Relaxed structures from a DFT study of interstitial H at the threading screw (c-type) dislocation in GaN (P63mc)

They can include metastable forms and reference structures, such as a clean host or a free molecule. Learned potentials proposed many of the starting structures, and made any amorphous part.

The defect in the dipole's cell (Ga336HN336, charge -1), relaxed in r2SCAN:
673
Lattice="17.5781 -19.2567 2.5678 20.6375 19.2567 -2.5087 0 0 10.3674" pbc="T T T"
N 15.4 13.29 -1.416
N 16.973 10.531 -1.35
N 23.318 10.562 -1.299
N 24.904 13.327 -1.286
N 20.146 10.548 -1.246
N 18.563 13.306 -1.2
N 21.734 13.32 -1.162
N 20.147 16.078 -0.955
N 23.311 16.09 -0.989
Ga 13.749 8.706 -0.928
Ga 26.52 8.724 -0.873
Ga 15.351 11.453 -0.817
Ga 15.341 5.955 -0.663
Ga 24.92 5.978 -0.665
Ga 16.942 8.703 -0.69
Ga 23.329 8.725 -0.661
Ga 24.928 11.474 -0.724
Ga 20.136 8.714 -0.599
Ga 18.54 11.456 -0.627
Ga 21.735 11.467 -0.597
Ga 16.946 14.204 -0.592
Ga 18.538 5.964 -0.511
Ga 21.732 5.972 -0.509
Ga 20.138 14.208 -0.467
Ga 23.329 14.219 -0.507
Ga 16.946 3.216 -0.328
Ga 20.136 3.224 -0.279
Ga 23.323 3.228 -0.342
Ga 18.55 16.955 -0.255
N 4.255 3.243 -0.247
Ga 21.724 16.962 -0.225
Ga 12.193 0.466 0.023
Ga 15.374 0.47 -0.008
Ga 18.549 0.471 0.002
Ga 21.712 0.476 0.006
Ga 24.862 0.475 -0.009
N 7.498 3.234 0.059
N 32.804 3.237 0.074
N 9.265 0.392 0.236
Ga 2.641 2.289 0.237
Ga 23.37 -2.269 0.362
Ga 34.455 2.246 0.422
Ga 5.834 2.289 0.356
Ga 13.82 -2.281 0.485
N 9.053 5.954 0.499
N 31.228 5.973 0.526
Ga 26.561 -2.252 0.578
N 29.504 3.27 0.715
N 10.619 8.709 0.685
Ga 24.972 -5.023 0.763
N 8.95 -3.147 0.783
N 10.738 3.219 0.807
N 29.657 8.741 0.76
N 7.435 -5.927 0.929
Ga 12.242 -5.022 0.917
Ga 10.634 -2.241 0.944
Ga 9.052 2.389 0.873
Ga 7.397 5.037 0.872
Ga 32.91 5.091 0.904
N 28.024 6.015 0.95
Ga 31.244 2.75 1.036
N 12.219 5.95 0.967
N 13.79 8.704 1.028
N 31.461 -3.192 1.098
Ga 8.988 7.786 1.143
N 26.474 8.752 1.083
N 15.391 11.447 1.137
Ga 10.65 -7.772 1.157
Ga 28.165 -4.97 1.154
N 24.898 11.505 1.231
N 5.824 -3.166 1.321
N 15.365 5.926 1.294
N 24.865 5.997 1.288
N 16.961 8.691 1.263
N 23.3 8.738 1.293
N 18.554 11.465 1.326
Ga 29.741 -7.776 1.425
Ga 9.065 -4.985 1.372
N 13.792 3.142 1.437
N 26.416 3.279 1.356
Ga 10.583 5.031 1.388
Ga 29.642 5.1 1.37
N 18.541 5.939 1.444
N 21.713 5.957 1.445
N 20.133 8.711 1.354
N 21.724 11.486 1.356
N 16.982 14.225 1.361
N 23.314 14.255 1.448
Ga 7.479 -7.773 1.511
N 34.567 -3.18 1.498
Ga 29.911 -2.113 1.517
Ga 12.162 7.795 1.527
N 20.144 14.238 1.487
Ga 31.347 -5.033 1.648
N 27.616 0.541 1.607
N 16.957 3.171 1.629
N 23.291 3.199 1.612
Ga 28.1 7.834 1.572
Ga 13.752 10.548 1.628
N 7.17 -0.373 1.666
N 20.128 3.186 1.676
Ga 26.519 10.577 1.73
N 18.563 16.996 1.699
N 21.726 17.003 1.73
Ga 5.881 -5.033 1.792
N 4.185 -0.391 1.809
N 33.115 -0.352 1.806
Ga 26.482 5.103 1.843
Ga 15.342 7.79 1.831
Ga 15.362 13.27 1.814
Ga 7.404 -2.253 1.894
N 1.067 -0.411 1.854
N 36.165 -0.41 1.91
N 30.194 -0.282 1.927
N 15.394 0.399 1.948
N 24.782 0.413 1.938
Ga 27.975 2.28 1.914
Ga 13.747 5.034 1.865
Ga 24.913 7.832 1.861
Ga 16.947 10.533 1.881
Ga 23.329 10.568 1.932
Ga 24.931 13.322 1.943
N 12.242 0.294 1.978
N 18.548 0.422 1.956
N 21.688 0.429 1.96
Ga 18.539 7.795 1.993
Ga 21.731 7.809 2.003
Ga 20.138 10.549 1.984
Ga 18.544 13.288 2.027
Ga 32.957 -2.266 2.117
Ga 12.225 2.224 2.054
Ga 16.942 5.047 2.094
Ga 23.32 5.065 2.087
Ga 21.735 13.304 2.068
Ga 4.261 -2.28 2.192
N 2.636 2.354 2.194
Ga 20.134 5.054 2.161
Ga 23.33 16.057 2.239
N 15.393 -16.033 2.335
N 18.618 -16.021 2.261
N 16.999 -2.337 2.278
N 20.179 -2.33 2.255
N 23.363 -2.337 2.322
Ga 8.81 0.348 2.309
Ga 15.371 2.292 2.317
Ga 24.906 2.307 2.257
N 5.814 2.381 2.305
Ga 20.135 16.041 2.274
N 13.828 -2.359 2.437
Ga 18.548 2.303 2.394
Ga 21.728 2.308 2.388
N 34.481 2.367 2.382
N 17.008 -13.29 2.52
N 20.217 -13.284 2.517
N 18.602 -5.075 2.484
N 21.794 -5.076 2.524
N 18.61 -10.55 2.615
N 17.009 -7.812 2.637
N 20.206 -7.813 2.616
N 15.412 -5.08 2.589
N 26.579 -2.348 2.55
Ga 2.629 0.464 2.595
Ga 5.731 0.476 2.588
N 13.815 -13.271 2.682
N 23.428 -13.288 2.692
N 15.411 -10.546 2.701
N 21.815 -10.549 2.684
N 23.406 -7.81 2.747
N 24.988 -5.067 2.717
Ga 16.982 -0.452 2.699
Ga 20.134 -0.448 2.698
Ga 23.268 -0.444 2.718
Ga 26.427 -0.41 2.688
Ga 34.614 0.452 2.697
Ga 37.716 0.456 2.673
Ga 31.638 0.578 2.685
Ga 17.024 -16.976 2.813
N 13.812 -7.815 2.809
Ga 13.835 -0.456 2.755
N 8.968 2.273 2.829
N 7.426 5.063 2.826
N 25.015 -10.553 2.91
N 12.204 -10.535 2.936
N 12.23 -5.089 2.869
N 10.678 -2.419 2.904
N 31.3 2.517 2.86
N 32.881 5.121 2.855
N 26.596 -7.804 3.019
Ga 18.599 -3.204 2.976
Ga 21.775 -3.201 3.003
Ga 4.214 3.216 2.98
Ga 18.616 -14.221 3.071
N 10.611 -7.768 3.114
N 28.183 -5.067 3.108
Ga 15.435 -3.209 3.07
Ga 10.716 -0.533 3.111
N 9.033 7.77 3.101
Ga 15.431 -14.23 3.152
Ga 21.799 -14.218 3.151
Ga 20.205 -11.465 3.246
Ga 17.022 -5.96 3.208
Ga 20.198 -5.956 3.179
Ga 24.963 -3.176 3.154
Ga 17.021 -11.471 3.252
Ga 18.612 -8.713 3.262
Ga 21.794 -8.708 3.321
Ga 23.379 -5.948 3.299
N 9.012 -4.989 3.333
Ga 7.384 3.184 3.273
Ga 32.973 3.264 3.35
N 10.628 4.975 3.349
N 29.633 5.069 3.321
Ga 13.84 -11.45 3.414
Ga 23.386 -11.465 3.401
Ga 15.433 -8.714 3.355
N 29.784 -7.789 3.382
Ga 13.851 -5.972 3.393
Ga 12.3 -3.239 3.37
N 29.862 -2.488 3.437
Ga 24.973 -8.71 3.527
N 7.435 -7.749 3.469
N 12.205 7.756 3.486
N 28.067 7.812 3.528
Ga 12.24 -8.7 3.589
Ga 26.547 -5.949 3.576
N 31.416 -5.074 3.598
Ga 28.145 -3.213 3.627
N 13.792 10.531 3.585
Ga 10.649 -11.453 3.715
Ga 10.656 -5.931 3.739
Ga 8.983 5.932 3.724
Ga 31.295 5.959 3.748
N 26.489 10.572 3.685
N 5.849 -4.978 3.75
Ga 29.746 -0.579 3.803
N 13.794 4.989 3.822
N 26.454 5.073 3.801
N 15.376 7.766 3.787
N 24.891 7.817 3.816
N 16.969 10.534 3.834
N 15.387 13.297 3.766
Ga 9.064 -8.688 3.92
Ga 28.15 -8.703 3.852
N 7.434 -2.169 3.854
N 27.971 2.312 3.853
Ga 29.63 3.236 3.945
N 18.552 7.781 3.946
Ga 10.574 8.707 3.912
N 20.144 10.55 3.937
N 23.314 10.568 3.886
N 24.901 13.331 3.899
Ga 29.74 -5.945 3.997
Ga 9.082 -3.163 3.988
N 12.24 2.18 3.999
Ga 10.567 3.144 4.001
N 16.962 5.015 4.049
N 23.3 5.044 4.042
N 21.724 7.797 3.957
Ga 29.703 8.726 3.989
N 18.56 13.305 3.98
N 21.73 13.324 4.022
N 32.992 -2.251 4.06
N 4.264 -2.231 4.148
N 20.134 5.029 4.115
Ga 7.48 -5.927 4.157
N 24.867 2.286 4.22
Ga 12.154 5.939 4.194
Ga 28.099 5.983 4.197
N 20.131 16.081 4.23
N 23.303 16.093 4.196
Ga 31.362 -3.267 4.328
N 15.376 2.249 4.271
N 18.548 2.266 4.349
N 21.716 2.275 4.345
Ga 13.749 8.706 4.256
Ga 26.517 8.734 4.314
Ga 15.346 11.456 4.366
Ga 5.902 -3.175 4.547
N 2.664 0.505 4.547
N 5.859 0.538 4.521
Ga 15.342 5.955 4.521
Ga 24.911 5.995 4.524
Ga 16.94 8.705 4.493
Ga 23.324 8.731 4.525
Ga 24.925 11.478 4.461
N 34.547 0.491 4.649
N 37.705 0.496 4.627
Ga 26.487 3.264 4.583
Ga 20.134 8.716 4.585
Ga 18.539 11.455 4.556
Ga 21.732 11.47 4.587
Ga 16.943 14.198 4.586
Ga 34.524 -3.226 4.711
N 13.768 -0.507 4.711
N 16.961 -0.491 4.654
N 20.134 -0.485 4.652
N 23.282 -0.487 4.672
N 26.384 -0.485 4.663
N 31.373 0.474 4.676
Ga 13.74 3.205 4.66
Ga 18.538 5.965 4.673
Ga 21.728 5.976 4.675
Ga 20.132 14.21 4.717
Ga 23.326 14.222 4.677
N 17.033 -16.91 4.771
Ga 28.028 0.478 4.825
Ga 23.32 3.237 4.836
N 18.584 -3.229 4.93
Ga 7.512 -0.402 4.907
N 4.259 3.243 4.937
Ga 16.947 3.216 4.856
Ga 20.137 3.224 4.904
Ga 18.525 16.948 4.932
N 18.616 -14.169 5.026
N 15.383 -3.232 5.026
N 21.783 -3.23 4.96
Ga 4.271 -0.449 5.045
Ga 21.713 16.963 4.959
N 15.422 -14.166 5.107
N 21.809 -14.164 5.104
N 20.201 -5.967 5.133
N 24.989 -3.229 5.116
Ga 1.079 -0.463 5.088
Ga 32.924 -0.498 5.067
Ga 36.12 -0.481 5.15
N 10.464 -0.404 5.091
Ga 24.867 0.506 5.146
N 17.012 -11.436 5.206
N 20.211 -11.436 5.198
N 18.607 -8.703 5.215
N 16.999 -5.966 5.162
Ga 12.194 0.467 5.207
Ga 15.375 0.471 5.177
Ga 18.553 0.472 5.188
Ga 21.719 0.481 5.195
N 7.5 3.233 5.243
N 15.406 -8.697 5.308
N 21.81 -8.706 5.275
N 13.793 -5.961 5.349
N 23.406 -5.969 5.255
N 12.163 -3.205 5.334
N 32.87 3.239 5.281
N 13.816 -11.422 5.368
N 23.412 -11.448 5.355
N 9.264 0.392 5.421
Ga 2.647 2.289 5.422
Ga 18.623 -16.044 5.489
N 12.2 -8.696 5.545
N 25.011 -8.72 5.484
N 26.607 -5.965 5.537
Ga 16.998 -2.282 5.507
Ga 20.182 -2.28 5.483
Ga 23.367 -2.268 5.549
Ga 5.836 2.289 5.54
Ga 15.454 -16.046 5.556
N 28.229 -3.193 5.602
Ga 34.5 2.256 5.608
Ga 20.204 -13.291 5.747
N 10.613 -11.451 5.671
N 10.591 -5.932 5.698
Ga 18.606 -5.033 5.714
Ga 13.82 -2.28 5.669
Ga 26.548 -2.246 5.738
N 9.054 5.952 5.682
N 31.248 5.964 5.705
Ga 17.029 -13.294 5.751
Ga 18.614 -10.54 5.846
N 28.198 -8.725 5.81
Ga 20.203 -7.786 5.847
Ga 15.423 -5.035 5.82
Ga 21.79 -5.03 5.754
Ga 31.298 2.208 5.836
Ga 13.864 -13.27 5.924
Ga 23.383 -13.298 5.919
Ga 15.436 -10.534 5.934
Ga 21.796 -10.54 5.914
N 9.022 -8.693 5.876
Ga 17.021 -7.786 5.869
Ga 24.971 -5.017 5.946
N 29.636 3.198 5.887
N 10.62 8.703 5.869
N 29.663 8.729 5.945
Ga 13.834 -7.786 6.04
Ga 23.388 -7.785 5.976
N 29.791 -5.952 5.957
N 8.949 -3.144 5.967
N 10.739 3.218 5.991
Ga 24.98 -10.55 6.138
N 7.433 -5.923 6.114
Ga 12.242 -5.02 6.101
Ga 10.634 -2.24 6.128
Ga 9.053 2.388 6.057
Ga 7.398 5.036 6.056
Ga 32.891 5.027 6.094
Ga 12.243 -10.536 6.165
Ga 26.564 -7.781 6.247
N 12.22 5.947 6.151
N 28.079 5.956 6.151
N 13.793 8.697 6.212
Ga 10.651 -7.766 6.342
Ga 28.137 -5.004 6.33
N 31.395 -3.173 6.265
Ga 8.987 7.783 6.327
N 26.49 8.728 6.269
N 15.396 11.433 6.319
N 16.965 8.684 6.447
N 24.905 11.495 6.415
N 5.82 -3.163 6.505
N 26.495 3.166 6.538
Ga 29.725 5.001 6.546
N 15.369 5.922 6.478
N 24.903 5.954 6.478
N 20.141 8.702 6.539
N 23.315 8.72 6.479
N 18.563 11.452 6.509
N 21.731 11.478 6.541
N 17 14.195 6.539
Ga 29.739 -7.78 6.607
Ga 9.065 -4.982 6.557
Ga 29.705 -2.261 6.614
N 13.795 3.14 6.621
Ga 10.584 5.029 6.572
N 18.548 5.933 6.628
N 21.728 5.945 6.63
N 23.319 14.252 6.631
Ga 7.478 -7.768 6.696
N 34.546 -3.187 6.666
Ga 12.163 7.792 6.711
N 20.151 14.233 6.67
Ga 31.327 -5.03 6.826
N 28.223 0.333 6.808
N 16.964 3.168 6.813
N 23.327 3.179 6.796
Ga 28.117 7.795 6.752
Ga 13.757 10.539 6.814
N 7.167 -0.371 6.851
N 20.144 3.179 6.86
Ga 26.526 10.561 6.912
N 18.57 16.989 6.885
N 21.731 17.002 6.912
Ga 5.88 -5.03 6.976
N 1.041 -0.41 7.041
N 4.175 -0.39 6.994
N 32.922 -0.412 7.026
Ga 28.129 2.261 7.034
Ga 13.749 5.032 7.049
Ga 26.529 5.039 7.021
Ga 15.345 7.785 7.015
Ga 24.931 7.804 7.045
Ga 15.375 13.253 6.998
Ga 7.402 -2.252 7.079
N 36.094 -0.417 7.104
N 15.403 0.397 7.132
N 18.572 0.42 7.142
N 21.752 0.424 7.148
N 24.948 0.407 7.105
Ga 16.953 10.525 7.064
Ga 23.337 10.556 7.116
Ga 24.935 13.315 7.126
N 29.501 -0.348 7.161
N 12.246 0.293 7.162
Ga 12.228 2.223 7.239
Ga 18.544 7.789 7.177
Ga 21.739 7.799 7.188
Ga 20.146 10.54 7.169
Ga 18.558 13.271 7.213
Ga 32.921 -2.327 7.288
Ga 16.946 5.044 7.278
Ga 20.143 5.049 7.346
Ga 23.336 5.05 7.273
Ga 21.742 13.299 7.251
N 18.628 -16.018 7.445
Ga 4.256 -2.279 7.376
N 20.194 -2.329 7.438
N 2.629 2.353 7.378
Ga 23.334 16.055 7.423
N 15.426 -16.021 7.513
N 17.006 -2.336 7.461
N 23.396 -2.332 7.507
Ga 8.808 0.348 7.495
Ga 15.376 2.291 7.501
Ga 24.939 2.298 7.468
N 5.811 2.382 7.489
Ga 20.145 16.038 7.458
N 13.831 -2.36 7.62
Ga 18.558 2.301 7.579
Ga 21.747 2.305 7.576
N 34.457 2.337 7.565
N 17.013 -13.285 7.705
N 20.219 -13.282 7.701
N 18.605 -5.072 7.668
N 21.8 -5.069 7.708
N 26.634 -2.39 7.709
Ga 31.322 0.424 7.744
N 18.611 -10.547 7.799
N 17.01 -7.811 7.822
N 20.208 -7.809 7.8
N 15.414 -5.08 7.773
Ga 2.613 0.463 7.778
Ga 5.724 0.476 7.772
N 13.81 -13.28 7.879
N 23.429 -13.289 7.875
N 15.41 -10.547 7.887
N 21.815 -10.548 7.868
N 23.407 -7.808 7.93
N 24.996 -5.065 7.901
Ga 13.84 -0.457 7.938
Ga 16.995 -0.452 7.883
Ga 26.545 -0.467 7.879
Ga 20.169 -0.447 7.881
Ga 23.357 -0.439 7.9
Ga 34.496 0.427 7.859
Ga 37.672 0.45 7.853
N 31.239 2.317 7.911
Ga 17.038 -16.974 7.999
N 13.813 -7.815 7.993
N 8.967 2.273 8.013
N 7.425 5.063 8.009
N 25.014 -10.556 8.094
N 12.205 -10.536 8.121
N 12.231 -5.09 8.053
N 10.679 -2.42 8.087
N 32.851 5.052 8.05
N 26.594 -7.816 8.202
Ga 18.608 -3.201 8.16
Ga 21.794 -3.192 8.188
Ga 4.209 3.215 8.164
Ga 15.434 -14.226 8.338
Ga 18.618 -14.219 8.256
Ga 21.8 -14.218 8.335
N 10.612 -7.771 8.299
N 28.183 -5.114 8.29
Ga 15.439 -3.209 8.253
Ga 10.717 -0.533 8.294
N 9.033 7.771 8.285
Ga 17.022 -11.468 8.437
Ga 20.205 -11.464 8.43
Ga 18.614 -8.711 8.446
Ga 17.024 -5.959 8.392
Ga 20.203 -5.952 8.363
Ga 24.994 -3.173 8.35
Ga 32.851 3.155 8.446
Ga 15.433 -8.716 8.54
Ga 21.795 -8.707 8.505
Ga 23.383 -5.945 8.482
N 9.013 -4.991 8.517
N 29.891 -2.6 8.548
Ga 7.382 3.184 8.456
N 10.627 4.975 8.533
N 29.646 5.002 8.51
Ga 13.836 -11.462 8.599
Ga 23.386 -11.466 8.585
N 29.788 -7.806 8.564
Ga 13.852 -5.973 8.577
Ga 12.301 -3.239 8.554
Ga 24.97 -8.715 8.712
N 7.438 -7.756 8.653
N 12.204 7.756 8.67
N 28.072 7.791 8.708
Ga 12.24 -8.704 8.773
Ga 26.541 -5.967 8.769
N 31.426 -5.103 8.777
N 13.793 10.531 8.77
Ga 10.654 -11.471 8.897
Ga 10.656 -5.934 8.922
N 5.851 -4.981 8.934
Ga 28.156 -3.29 8.853
Ga 8.982 5.933 8.907
Ga 31.285 5.932 8.928
N 26.492 10.563 8.867
Ga 28.15 -8.71 9.036
N 7.435 -2.17 9.037
N 27.974 2.219 8.99
N 13.793 4.989 9.006
N 26.462 5.031 8.972
N 15.376 7.766 8.971
N 24.897 7.802 8.998
Ga 9.065 -8.698 9.104
Ga 29.55 -0.846 9.148
Ga 29.638 3.151 9.114
N 18.553 7.779 9.13
N 21.726 7.792 9.14
Ga 10.575 8.709 9.096
Ga 29.751 -5.969 9.185
Ga 9.083 -3.165 9.171
N 33.041 -2.341 9.229
N 12.239 2.18 9.183
Ga 10.565 3.144 9.184
N 16.961 5.014 9.232
N 23.302 5.034 9.225
Ga 29.702 8.715 9.17
Ga 7.482 -5.932 9.341
N 4.266 -2.232 9.331
N 20.134 5.028 9.298
N 24.87 2.263 9.418
Ga 12.154 5.939 9.378
Ga 28.101 5.957 9.36
Ga 31.391 -3.307 9.528
N 15.374 2.249 9.454
N 18.546 2.266 9.532
N 21.714 2.273 9.528
N 31.304 -0.073 9.601
Ga 5.904 -3.177 9.73
N 2.661 0.505 9.729
N 5.858 0.539 9.704
N 26.3 -0.582 9.786
N 16.958 -0.492 9.836
N 20.127 -0.488 9.831
N 23.267 -0.492 9.842
N 34.519 0.485 9.803
N 37.697 0.496 9.804
Ga 13.739 3.205 9.843
Ga 26.513 3.223 9.777
Ga 34.557 -3.272 9.907
N 13.767 -0.508 9.894
N 17.016 -16.916 9.956
N 18.583 -3.231 10.114
N 21.783 -3.232 10.143
Ga 7.512 -0.402 10.089
N 18.611 -14.174 10.21
N 15.382 -3.234 10.209
Ga 32.987 -0.607 10.226
Ga 4.27 -0.449 10.227
Ga 27.924 0.403 10.177
N 15.413 -14.186 10.293
N 21.806 -14.165 10.288
N 16.997 -5.97 10.346
N 20.2 -5.969 10.317
N 24.994 -3.241 10.309
Ga 1.075 -0.462 10.267
Ga 36.112 -0.476 10.323
N 10.464 -0.404 10.273
H 30.912 0.59 10.266
N 17.007 -11.444 10.39
N 20.209 -11.439 10.382
N 18.605 -8.706 10.399
N 23.406 -5.973 10.438
N 23.412 -11.448 10.539
N 15.402 -8.707 10.493
N 21.809 -8.708 10.458
N 13.792 -5.965 10.533
N 12.163 -3.207 10.517
N 13.805 -11.449 10.553
Ga 15.423 -16.068 10.743
Ga 18.61 -16.051 10.673
N 12.199 -8.706 10.73
N 25.015 -8.716 10.669
N 26.621 -5.954 10.728
Ga 16.998 -2.283 10.69
Ga 20.182 -2.281 10.666
N 28.275 -3.148 10.815
Ga 17.019 -13.304 10.933
Ga 20.2 -13.295 10.93
N 10.61 -11.473 10.856
N 10.591 -5.937 10.881
Ga 18.605 -5.035 10.898
Ga 21.791 -5.031 10.937
Ga 18.61 -10.544 11.029
N 28.2 -8.723 10.994
Ga 20.202 -7.788 11.03
Ga 15.422 -5.038 11.004
Ga 13.837 -13.31 11.091
Ga 23.381 -13.298 11.102
Ga 15.426 -10.548 11.115
Ga 21.794 -10.542 11.098
N 9.023 -8.702 11.06
Ga 17.017 -7.791 11.052
N 29.802 -5.948 11.144
Ga 13.832 -7.792 11.223
Ga 23.387 -7.787 11.16
Ga 12.238 -10.549 11.346
Ga 24.981 -10.548 11.322
Ga 26.57 -7.773 11.432
